Relaxed structures from a DFT study of an adlayer of Me-amd on Si-terminated MnP-type RhSi(011) (axes b < a < c)

They can include metastable forms and reference structures, such as a clean host or a free molecule. Learned potentials proposed many of the starting structures, and made any amorphous part.

A slab (C16H36N8Rh48Si48), relaxed in rev-vdW-DF2 with the first 48 atoms held:
156
Lattice="13.2151 0 0 -5.5688 11.9845 0 0 0 27.5" pbc="T T F"
Si 12.645 1.027 6
Si 5.431 1.414 6
Si 7.949 4.023 6
Si 0.735 4.41 6
Si 3.253 7.019 6
Si 9.255 7.406 6
Si -1.443 10.016 6
Si 4.559 10.403 6
Rh 10.353 0.718 6.726
Rh 1.421 2.201 6.726
Rh 5.657 3.714 6.726
Rh 9.94 5.197 6.726
Rh 0.961 6.71 6.726
Rh 5.244 8.194 6.726
Rh -3.735 9.707 6.726
Rh 0.548 11.19 6.726
Rh 3.475 0.243 6.992
Rh 7.711 1.756 6.992
Rh -1.221 3.239 6.992
Rh 3.015 4.752 6.992
Rh 7.298 6.235 6.992
Rh -1.681 7.748 6.992
Rh 2.602 9.231 6.992
Rh 6.838 10.744 6.992
Si 3.701 2.543 7.718
Si 9.702 2.93 7.718
Si -0.995 5.539 7.718
Si 5.006 5.926 7.718
Si 7.524 8.535 7.718
Si 0.31 8.922 7.718
Si 2.828 11.531 7.718
Si -4.386 11.918 7.718
Si 0.161 2.173 8.795
Si 6.162 2.559 8.795
Si 8.68 5.169 8.795
Si 1.466 5.556 8.795
Si 3.984 8.165 8.795
Si -3.23 8.552 8.795
Si -0.712 11.161 8.795
Si 5.289 11.548 8.795
Rh 6.848 0.35 9.521
Rh 11.084 1.863 9.521
Rh 2.152 3.346 9.521
Rh 6.388 4.859 9.521
Rh -2.544 6.343 9.521
Rh 1.692 7.856 9.521
Rh 5.975 9.339 9.521
Rh -3.004 10.852 9.521
Rh 4.238 1.411 9.75
Rh 8.434 2.919 9.72
Rh -0.458 4.407 9.75
Rh 3.738 5.915 9.72
Rh 8.061 7.403 9.75
Rh -0.958 8.911 9.72
Rh 3.365 10.399 9.75
Rh 7.561 11.907 9.72
Si 9.134 0.709 10.506
Si 1.924 1.075 10.457
Si 4.438 3.705 10.506
Si 10.444 4.072 10.457
Si -0.258 6.701 10.506
Si 5.748 7.068 10.457
Si 8.261 9.697 10.506
Si 1.052 10.064 10.457
Si 5.572 0.436 11.66
Si 11.627 0.781 11.673
Si 0.876 3.432 11.66
Si 6.931 3.777 11.673
Si 9.395 6.428 11.66
Si 2.235 6.773 11.673
Si 4.699 9.424 11.66
Si -2.461 9.769 11.673
Rh 3.269 0.144 12.214
Rh 7.683 1.543 12.217
Rh -1.427 3.14 12.214
Rh 2.987 4.539 12.216
Rh 7.092 6.136 12.214
Rh -1.709 7.535 12.216
Rh 2.396 9.133 12.214
Rh 6.81 10.531 12.217
Rh 0.655 1.117 12.447
Rh 9.174 4.114 12.447
Rh 4.478 7.11 12.447
Rh -0.218 10.106 12.447
Rh 4.997 2.6 12.585
Rh 0.301 5.596 12.585
Rh 8.82 8.592 12.585
Rh 4.124 11.588 12.584
Si 2.667 2.303 12.998
Si -2.029 5.299 12.998
Si 6.49 8.295 12.998
Si 1.794 11.291 12.998
Si 9.883 1.932 13.212
Si 5.186 4.928 13.212
Si 0.49 7.924 13.212
Si -4.205 10.92 13.212
H 4.996 0.322 14.69
H 0.3 3.317 14.689
H 8.815 6.314 14.689
H 4.121 9.309 14.688
N 5.366 2.374 14.764
N 0.669 5.369 14.764
N 9.189 8.365 14.764
N 4.493 11.361 14.763
N 10.12 1.685 14.995
N 5.421 4.683 14.995
N 0.724 7.678 14.996
N -3.969 10.674 14.995
H 1.3 0.73 15.264
H 9.819 3.726 15.264
H 5.115 6.723 15.262
H 0.421 9.719 15.262
C 5.432 1.058 15.381
C 0.735 4.053 15.38
C 9.253 7.049 15.38
C 4.558 10.044 15.38
C 10.236 0.432 15.522
C 5.539 3.431 15.523
C 0.841 6.426 15.523
C -3.851 9.422 15.523
H 6.479 0.75 15.577
H 1.781 3.746 15.578
H -2.916 6.739 15.576
H 5.604 9.736 15.577
C 10.115 2.855 15.868
C 5.413 5.853 15.868
C 0.716 8.848 15.868
C -3.972 11.844 15.868
H 2.594 0.075 16.293
H 4.869 1.011 16.331
H 11.111 3.07 16.295
H 0.17 4.006 16.33
H 6.408 6.071 16.294
H 8.69 7.003 16.331
H 1.711 9.065 16.297
H 3.994 9.998 16.33
H 9.386 2.749 16.689
H 4.684 5.746 16.689
H -0.015 8.742 16.687
H -4.699 11.738 16.691
C 10.58 0.299 16.988
C 5.881 3.299 16.989
C 1.18 6.292 16.99
C -3.507 9.29 16.988
H 6.522 2.424 17.154
H 1.828 5.422 17.154
H -2.871 8.411 17.154
H 5.656 11.41 17.151
H 11.102 1.187 17.361
H 6.406 4.187 17.36
H 1.696 7.183 17.366
H -2.976 10.174 17.357
H 9.673 0.159 17.599
H 4.973 3.164 17.6
H 0.271 6.147 17.597
H 8.8 9.161 17.601

A slab (C16H36N8Rh48Si48), relaxed in rev-vdW-DF2 with the first 48 atoms held:
156
Lattice="13.2151 0 0 -5.5688 11.9845 0 0 0 27.5" pbc="T T F"
Si 12.645 1.027 6
Si 5.431 1.414 6
Si 7.949 4.023 6
Si 0.735 4.41 6
Si 3.253 7.019 6
Si 9.255 7.406 6
Si -1.443 10.016 6
Si 4.559 10.403 6
Rh 10.353 0.718 6.726
Rh 1.421 2.201 6.726
Rh 5.657 3.714 6.726
Rh 9.94 5.197 6.726
Rh 0.961 6.71 6.726
Rh 5.244 8.194 6.726
Rh -3.735 9.707 6.726
Rh 0.548 11.19 6.726
Rh 3.475 0.243 6.992
Rh 7.711 1.756 6.992
Rh -1.221 3.239 6.992
Rh 3.015 4.752 6.992
Rh 7.298 6.235 6.992
Rh -1.681 7.748 6.992
Rh 2.602 9.231 6.992
Rh 6.838 10.744 6.992
Si 3.701 2.543 7.718
Si 9.702 2.93 7.718
Si -0.995 5.539 7.718
Si 5.006 5.926 7.718
Si 7.524 8.535 7.718
Si 0.31 8.922 7.718
Si 2.828 11.531 7.718
Si -4.386 11.918 7.718
Si 0.161 2.173 8.795
Si 6.162 2.559 8.795
Si 8.68 5.169 8.795
Si 1.466 5.556 8.795
Si 3.984 8.165 8.795
Si -3.23 8.552 8.795
Si -0.712 11.161 8.795
Si 5.289 11.548 8.795
Rh 6.848 0.35 9.521
Rh 11.084 1.863 9.521
Rh 2.152 3.346 9.521
Rh 6.388 4.859 9.521
Rh -2.544 6.343 9.521
Rh 1.692 7.856 9.521
Rh 5.975 9.339 9.521
Rh -3.004 10.852 9.521
Rh 4.231 1.401 9.744
Rh 8.447 2.933 9.735
Rh -0.477 4.365 9.701
Rh 3.725 5.906 9.698
Rh 8.069 7.396 9.679
Rh -0.942 8.955 9.72
Rh 3.348 10.375 9.736
Rh 7.578 11.924 9.777
Si -0.276 6.718 10.371
Si 5.761 7.083 10.371
Si 9.115 0.702 10.465
Si 1.942 1.078 10.529
Si 4.428 3.704 10.502
Si 10.451 4.079 10.509
Si 8.23 9.685 10.508
Si 1.054 10.073 10.542
Si 5.624 0.427 11.707
Si 11.696 0.739 11.683
Si 0.965 3.344 11.665
Si 7.003 3.794 11.726
Si 9.491 6.426 11.69
Si 2.223 6.776 11.704
Si 4.739 9.403 11.723
Si -2.396 9.777 11.657
Rh 7.165 6.153 12.051
Rh -1.682 7.558 12.085
Rh 7.705 1.581 12.213
Rh 3.022 4.56 12.226
Rh 3.304 0.165 12.286
Rh -1.399 3.14 12.251
Rh 0.3 5.522 12.273
Rh 4.478 7.092 12.3
Rh 2.408 9.101 12.272
Rh 6.8 10.485 12.308
Rh 5.018 2.654 12.524
Rh 8.81 8.578 12.509
Rh 4.105 11.588 12.483
Rh 0.682 1.122 12.595
Rh 9.272 4.204 12.553
Rh -0.187 10.096 12.612
Si 9.906 1.941 13.009
Si -4.167 10.882 13.036
Si 5.305 5.056 13.179
Si -1.861 5.431 13.215
Si 0.394 7.785 13.204
Si 6.483 8.115 13.191
Si 1.818 11.287 13.225
Si 2.701 2.353 13.261
H 11.743 0.17 14.597
H -2.25 9.11 14.72
N 0.267 1.316 14.756
N -0.606 10.394 14.76
N 2.176 2.621 14.996
H 5.964 3.263 15.025
N 5.877 5.35 14.961
N -1.64 5.851 15.031
N 0.3 7.276 15.01
N 6.07 7.735 14.988
N 1.416 11.516 14.99
H 3.492 4.225 15.125
H 5.558 9.75 15.129
H 9.651 5.075 15.195
H 1.953 8.542 15.152
H 8.916 0.229 15.314
C 12.339 0.663 15.377
C -1.812 9.871 15.382
C 1.078 2.005 15.522
H -2.576 10.659 15.531
C 0.217 11.108 15.495
C -0.623 6.511 15.634
C 6.086 6.527 15.591
C 6.254 4.114 15.663
C 2.849 3.641 15.795
H 7.347 4.055 15.806
C 1.382 7.869 15.811
C 5.892 8.946 15.804
C 7.963 0.177 15.859
H 11.687 1.385 15.905
C 10.492 5.313 15.868
H 7.68 1.213 16.121
H 7.082 11.866 16.096
H 2.125 4.345 16.243
H 2.082 7.098 16.178
H 6.833 9.28 16.275
H 10.775 4.376 16.38
H -1.605 9.402 16.364
H 3.473 3.21 16.599
H 5.753 4.011 16.638
H 10.142 6.049 16.609
H 5.121 8.803 16.576
H 1.001 8.452 16.665
H 2.559 11.587 16.787
C -0.146 11.513 16.905
C 0.807 2.153 17.002
H -1.229 11.674 16.985
C -0.496 6.383 17.135
C 6.416 6.466 17.065
H 5.932 0.454 17.197
H 0.056 2.943 17.178
H 7.309 5.839 17.215
H 0.399 1.223 17.416
H 0.555 6.246 17.421
H -1.064 5.534 17.523
H 6.628 7.453 17.48
H 1.71 2.415 17.563
H 5.601 6.007 17.647
H -0.854 7.294 17.644
H 0.13 10.734 17.636

A slab (C16H36N8Rh48Si48), relaxed in rev-vdW-DF2 with the first 48 atoms held:
156
Lattice="13.2151 0 0 -5.5688 11.9845 0 0 0 27.5" pbc="T T F"
Si 12.645 1.027 6
Si 5.431 1.414 6
Si 7.949 4.023 6
Si 0.735 4.41 6
Si 3.253 7.019 6
Si 9.255 7.406 6
Si -1.443 10.016 6
Si 4.559 10.403 6
Rh 10.353 0.718 6.726
Rh 1.421 2.201 6.726
Rh 5.657 3.714 6.726
Rh 9.94 5.197 6.726
Rh 0.961 6.71 6.726
Rh 5.244 8.194 6.726
Rh -3.735 9.707 6.726
Rh 0.548 11.19 6.726
Rh 3.475 0.243 6.992
Rh 7.711 1.756 6.992
Rh -1.221 3.239 6.992
Rh 3.015 4.752 6.992
Rh 7.298 6.235 6.992
Rh -1.681 7.748 6.992
Rh 2.602 9.231 6.992
Rh 6.838 10.744 6.992
Si 3.701 2.543 7.718
Si 9.702 2.93 7.718
Si -0.995 5.539 7.718
Si 5.006 5.926 7.718
Si 7.524 8.535 7.718
Si 0.31 8.922 7.718
Si 2.828 11.531 7.718
Si -4.386 11.918 7.718
Si 0.161 2.173 8.795
Si 6.162 2.559 8.795
Si 8.68 5.169 8.795
Si 1.466 5.556 8.795
Si 3.984 8.165 8.795
Si -3.23 8.552 8.795
Si -0.712 11.161 8.795
Si 5.289 11.548 8.795
Rh 6.848 0.35 9.521
Rh 11.084 1.863 9.521
Rh 2.152 3.346 9.521
Rh 6.388 4.859 9.521
Rh -2.544 6.343 9.521
Rh 1.692 7.856 9.521
Rh 5.975 9.339 9.521
Rh -3.004 10.852 9.521
Rh 4.23 1.401 9.744
Rh 8.447 2.933 9.734
Rh -0.477 4.365 9.701
Rh 3.724 5.905 9.697
Rh 8.069 7.396 9.679
Rh -0.942 8.956 9.722
Rh 3.348 10.376 9.735
Rh 7.578 11.924 9.777
Si -0.276 6.718 10.373
Si 5.761 7.083 10.37
Si 9.115 0.703 10.464
Si 1.942 1.078 10.528
Si 4.428 3.704 10.502
Si 10.45 4.079 10.51
Si 8.23 9.685 10.508
Si 1.054 10.073 10.54
Si 5.624 0.427 11.707
Si 11.695 0.74 11.683
Si 0.963 3.345 11.664
Si 7.003 3.794 11.726
Si 9.49 6.426 11.691
Si 2.222 6.775 11.701
Si 4.738 9.403 11.722
Si -2.397 9.775 11.657
Rh 7.164 6.153 12.052
Rh -1.683 7.557 12.089
Rh 7.705 1.581 12.213
Rh 3.022 4.56 12.224
Rh 3.303 0.165 12.285
Rh -1.399 3.142 12.252
Rh 0.3 5.521 12.275
Rh 4.477 7.091 12.297
Rh 2.408 9.101 12.269
Rh 6.799 10.485 12.307
Rh 5.018 2.654 12.523
Rh 8.809 8.578 12.509
Rh 4.104 11.588 12.483
Rh 0.681 1.123 12.594
Rh 9.271 4.205 12.555
Rh -0.187 10.097 12.611
Si 9.906 1.941 13.008
Si -4.169 10.883 13.034
Si 5.302 5.056 13.177
Si -1.862 5.433 13.222
Si 0.394 7.786 13.202
Si 6.481 8.116 13.191
Si 1.818 11.286 13.226
Si 2.7 2.354 13.261
H 11.744 0.168 14.597
H -2.262 9.13 14.724
N 0.266 1.318 14.754
N -0.607 10.401 14.759
N 2.173 2.626 14.995
H 5.976 3.267 15.022
N 5.869 5.354 14.96
N -1.626 5.833 15.045
N 0.309 7.266 15.003
N 6.052 7.739 14.985
N 1.416 11.52 14.99
H 3.484 4.235 15.119
H 2.213 8.117 15.065
H 5.529 9.752 15.115
H 9.94 4.577 15.247
H 8.92 0.223 15.31
C 12.339 0.663 15.376
C -1.82 9.894 15.381
C 1.074 2.009 15.52
H -2.579 10.69 15.517
C 0.215 11.118 15.492
C 6.066 6.532 15.591
C -0.661 6.574 15.641
C 6.253 4.121 15.664
C 2.838 3.655 15.79
H 7.345 4.074 15.816
C 1.445 7.784 15.783
C 5.857 8.951 15.795
C 7.968 0.175 15.858
H 11.687 1.383 15.905
C 10.573 5.2 15.897
H 7.691 1.212 16.122
H 7.084 11.867 16.096
H 2.11 4.361 16.225
H 6.79 9.29 16.279
H 9.922 5.949 16.382
H 1.888 7.003 16.421
H 1.17 8.657 16.4
H -1.623 9.436 16.369
H 3.457 3.232 16.602
H 5.744 4.011 16.634
H 5.076 8.806 16.556
H 11.015 4.55 16.671
H 2.564 11.582 16.783
C -0.163 11.534 16.895
H -1.232 11.785 16.933
C 0.799 2.158 16.999
C 6.378 6.474 17.068
H 5.977 0.423 17.227
H 0.023 2.925 17.169
H 7.275 5.857 17.229
C -0.674 6.612 17.152
H 0.418 1.218 17.417
H -1.695 6.762 17.525
H -0.048 7.414 17.549
H 6.574 7.464 17.487
H 1.692 2.45 17.56
H -0.313 5.657 17.573
H 5.56 6.006 17.639
H 0.009 10.722 17.622

A slab (C16H36N8Rh48Si48), relaxed in rev-vdW-DF2 with the first 48 atoms held:
156
Lattice="13.2151 0 0 -5.5688 11.9845 0 0 0 27.5" pbc="T T F"
Si 12.645 1.027 6
Si 5.431 1.414 6
Si 7.949 4.023 6
Si 0.735 4.41 6
Si 3.253 7.019 6
Si 9.255 7.406 6
Si -1.443 10.016 6
Si 4.559 10.403 6
Rh 10.353 0.718 6.726
Rh 1.421 2.201 6.726
Rh 5.657 3.714 6.726
Rh 9.94 5.197 6.726
Rh 0.961 6.71 6.726
Rh 5.244 8.194 6.726
Rh -3.735 9.707 6.726
Rh 0.548 11.19 6.726
Rh 3.475 0.243 6.992
Rh 7.711 1.756 6.992
Rh -1.221 3.239 6.992
Rh 3.015 4.752 6.992
Rh 7.298 6.235 6.992
Rh -1.681 7.748 6.992
Rh 2.602 9.231 6.992
Rh 6.838 10.744 6.992
Si 3.701 2.543 7.718
Si 9.702 2.93 7.718
Si -0.995 5.539 7.718
Si 5.006 5.926 7.718
Si 7.524 8.535 7.718
Si 0.31 8.922 7.718
Si 2.828 11.531 7.718
Si -4.386 11.918 7.718
Si 0.161 2.173 8.795
Si 6.162 2.559 8.795
Si 8.68 5.169 8.795
Si 1.466 5.556 8.795
Si 3.984 8.165 8.795
Si -3.23 8.552 8.795
Si -0.712 11.161 8.795
Si 5.289 11.548 8.795
Rh 6.848 0.35 9.521
Rh 11.084 1.863 9.521
Rh 2.152 3.346 9.521
Rh 6.388 4.859 9.521
Rh -2.544 6.343 9.521
Rh 1.692 7.856 9.521
Rh 5.975 9.339 9.521
Rh -3.004 10.852 9.521
Rh 4.25 1.414 9.692
Rh 8.418 2.901 9.726
Rh -0.446 4.41 9.692
Rh 3.722 5.897 9.726
Rh 8.073 7.406 9.692
Rh -0.974 8.893 9.726
Rh 3.377 10.402 9.692
Rh 7.545 11.889 9.726
Si 1.949 1.087 10.379
Si 10.469 4.083 10.378
Si 5.773 7.08 10.379
Si 1.077 10.075 10.378
Si 9.093 0.705 10.552
Si 4.397 3.701 10.552
Si -0.299 6.697 10.552
Si 8.22 9.693 10.552
Si 5.674 0.482 11.724
Si 11.618 0.758 11.727
Si 0.978 3.478 11.724
Si 6.922 3.755 11.726
Si 9.497 6.474 11.724
Si 2.227 6.751 11.727
Si 4.801 9.47 11.724
Si -2.47 9.747 11.727
Rh 3.336 0.158 12.077
Rh -1.361 3.154 12.077
Rh 7.159 6.151 12.076
Rh 2.463 9.147 12.077
Rh 0.663 1.138 12.296
Rh 9.182 4.135 12.296
Rh 4.487 7.131 12.296
Rh -0.21 10.127 12.295
Rh 7.713 1.548 12.361
Rh 3.017 4.544 12.362
Rh -1.679 7.54 12.361
Rh 6.84 10.537 12.362
Rh 5.001 2.652 12.577
Rh 0.305 5.648 12.578
Rh 8.824 8.644 12.577
Rh 4.128 11.64 12.578
Si 9.973 2.098 13.225
Si 2.672 2.158 13.204
Si 5.277 5.094 13.225
Si -2.024 5.154 13.204
Si 0.58 8.09 13.225
Si 6.496 8.15 13.204
Si -4.115 11.086 13.225
Si 1.799 11.146 13.204
N 2.228 1.809 15.008
N 10.456 2.428 15.021
N 10.742 4.807 15.007
N 5.768 5.421 15.019
N 6.051 7.801 15.007
N 1.065 8.42 15.02
N 1.348 10.8 15.006
N -3.626 11.414 15.02
H 6.569 0.868 15.092
H 5.655 3.345 15.149
H 1.882 3.862 15.099
H -2.818 6.861 15.094
H -3.737 9.337 15.149
H 5.702 9.853 15.1
H 10.343 0.352 15.152
H 0.959 6.343 15.151
C 2.169 0.612 15.633
C 10.68 3.612 15.633
C 5.995 6.604 15.632
C 1.287 9.604 15.633
C 6.763 0.044 15.799
C 10.635 1.196 15.8
C 2.08 3.037 15.803
C 5.953 4.188 15.795
C -2.624 6.036 15.8
C 1.247 7.188 15.799
C 5.903 9.029 15.803
C -3.442 10.181 15.796
H 11.692 1.044 16.082
H 7.013 4.035 16.067
H 2.304 7.04 16.082
H -2.383 10.028 16.07
H 7.675 0.306 16.364
H 2.996 3.297 16.363
H -1.711 6.296 16.364
H 6.82 9.291 16.36
H 1.232 2.964 16.503
H 9.739 5.966 16.495
H 5.056 8.955 16.505
H 0.341 11.957 16.493
H 10.009 1.175 16.707
H 5.336 4.167 16.709
H 0.621 7.165 16.706
H -4.061 10.159 16.708
C 2.405 0.573 17.126
C 10.906 3.574 17.128
C 6.234 6.565 17.125
C 1.512 9.567 17.128
H 11.697 2.847 17.368
H 7.026 5.838 17.357
H 2.305 8.843 17.369
H -2.373 11.83 17.36
H 2.714 1.544 17.519
H -2.003 4.546 17.522
H 6.543 7.536 17.517
H 1.813 10.54 17.523
H 1.502 0.249 17.669
H 10 3.25 17.666
H 5.333 6.24 17.671
H 0.606 9.239 17.665

A slab (C20H45N10Rh48Si48), relaxed in rev-vdW-DF2 with the first 48 atoms held:
171
Lattice="13.2151 0 0 -5.5688 11.9845 0 0 0 27.5" pbc="T T F"
Si 12.645 1.027 6
Si 5.431 1.414 6
Si 7.949 4.023 6
Si 0.735 4.41 6
Si 3.253 7.019 6
Si 9.255 7.406 6
Si -1.443 10.016 6
Si 4.559 10.403 6
Rh 10.353 0.718 6.726
Rh 1.421 2.201 6.726
Rh 5.657 3.714 6.726
Rh 9.94 5.197 6.726
Rh 0.961 6.71 6.726
Rh 5.244 8.194 6.726
Rh -3.735 9.707 6.726
Rh 0.548 11.19 6.726
Rh 3.475 0.243 6.992
Rh 7.711 1.756 6.992
Rh -1.221 3.239 6.992
Rh 3.015 4.752 6.992
Rh 7.298 6.235 6.992
Rh -1.681 7.748 6.992
Rh 2.602 9.231 6.992
Rh 6.838 10.744 6.992
Si 3.701 2.543 7.718
Si 9.702 2.93 7.718
Si -0.995 5.539 7.718
Si 5.006 5.926 7.718
Si 7.524 8.535 7.718
Si 0.31 8.922 7.718
Si 2.828 11.531 7.718
Si -4.386 11.918 7.718
Si 0.161 2.173 8.795
Si 6.162 2.559 8.795
Si 8.68 5.169 8.795
Si 1.466 5.556 8.795
Si 3.984 8.165 8.795
Si -3.23 8.552 8.795
Si -0.712 11.161 8.795
Si 5.289 11.548 8.795
Rh 6.848 0.35 9.521
Rh 11.084 1.863 9.521
Rh 2.152 3.346 9.521
Rh 6.388 4.859 9.521
Rh -2.544 6.343 9.521
Rh 1.692 7.856 9.521
Rh 5.975 9.339 9.521
Rh -3.004 10.852 9.521
Rh 4.23 1.402 9.728
Rh 8.423 2.903 9.729
Rh -0.447 4.411 9.7
Rh 3.724 5.907 9.697
Rh 8.081 7.406 9.699
Rh -0.976 8.894 9.719
Rh 3.378 10.404 9.69
Rh 7.571 11.921 9.789
Si 10.47 4.079 10.379
Si 5.779 7.08 10.363
Si 1.068 10.086 10.379
Si 9.116 0.704 10.55
Si 1.926 1.083 10.525
Si 4.414 3.699 10.502
Si -0.308 6.709 10.53
Si 8.227 9.684 10.579
Si 5.629 0.474 11.726
Si 11.679 0.739 11.734
Si 0.954 3.424 11.688
Si 6.929 3.761 11.712
Si 9.494 6.454 11.704
Si 2.216 6.788 11.688
Si 4.806 9.484 11.706
Si -2.492 9.729 11.679
Rh -1.376 3.121 12.072
Rh 7.14 6.146 12.07
Rh 2.464 9.175 12.069
Rh 3.316 0.169 12.225
Rh 3.016 4.588 12.231
Rh 7.697 1.542 12.32
Rh 9.189 4.147 12.304
Rh 4.469 7.138 12.259
Rh -1.677 7.518 12.346
Rh -0.232 10.112 12.294
Rh 6.835 10.512 12.379
Rh 0.318 5.624 12.509
Rh 0.701 1.096 12.617
Rh 4.988 2.671 12.554
Rh 8.794 8.569 12.644
Rh 4.134 11.655 12.59
Si 9.951 2.104 13.24
Si 2.663 2.372 13.244
Si -1.991 5.115 13.217
Si 5.259 5.092 13.172
Si 0.582 8.077 13.209
Si 6.445 8.16 13.191
Si 1.774 11.165 13.195
Si -4.075 10.871 13.289
H 8.622 6.197 14.647
H 11.723 0.199 14.666
N 0.292 1.28 14.78
H 2.028 6.475 14.839
N 9.088 8.226 14.797
H 3.209 0.188 15.028
N 2.155 2.646 14.992
H 6.148 3.386 15.012
N -1.957 4.634 15.031
N 5.757 5.432 14.958
N 5.837 7.816 14.964
N 1.241 8.409 14.95
H 5.365 9.846 14.967
N -3.576 10.478 15.013
N 1.233 10.793 14.986
H 6.522 0.869 15.115
N 10.013 2.591 15.074
H 3.468 4.243 15.143
H -0.249 5.799 15.064
H 9.013 0.79 15.307
C 12.464 0.497 15.423
C 8.942 6.918 15.414
C 1.106 1.971 15.542
C -3.742 9.229 15.544
C 5.778 6.628 15.596
C 1.877 7.255 15.603
C 1.259 9.594 15.603
C 10.594 3.65 15.673
C 6.219 4.25 15.694
C 5.549 9.049 15.706
C -2.672 11.378 15.723
C 2.872 3.611 15.814
C -0.963 5.392 15.797
H 9.893 6.568 15.842
C 0.917 11.981 15.786
C 9.277 1.658 15.926
H 7.311 11.552 15.857
H 7.279 4.363 15.984
H 2.868 7.525 16.003
H -1.761 10.837 16.028
H 11.948 1.059 16.218
H 8.194 6.922 16.225
H -0.098 11.922 16.207
H 8.344 2.106 16.306
H -1.392 6.25 16.349
H 4.651 8.951 16.336
H 6.404 9.364 16.332
H 2.181 4.269 16.367
H 1.267 6.825 16.416
H 3.554 3.126 16.539
H -0.407 4.751 16.498
H 7.197 0.152 16.612
H 5.619 4.034 16.593
H -3.125 11.836 16.619
H 9.876 1.304 16.782
C 0.935 2.019 17.047
C -3.427 9.032 17.01
C 5.732 6.593 17.109
H -2.401 8.641 17.134
C 1.321 9.589 17.113
C 10.468 3.754 17.179
H 0.23 2.812 17.346
H 0.538 1.069 17.425
H 9.424 3.588 17.48
H 10.767 4.743 17.538
H 6.548 5.972 17.506
H 4.788 6.139 17.454
H 9.107 8.298 17.46
H 1.263 8.577 17.523
H 2.247 10.063 17.48
H 0.482 10.169 17.527
H 1.887 2.218 17.553
H 5.824 7.587 17.553
H -3.5 9.967 17.576
H 11.074 2.997 17.704
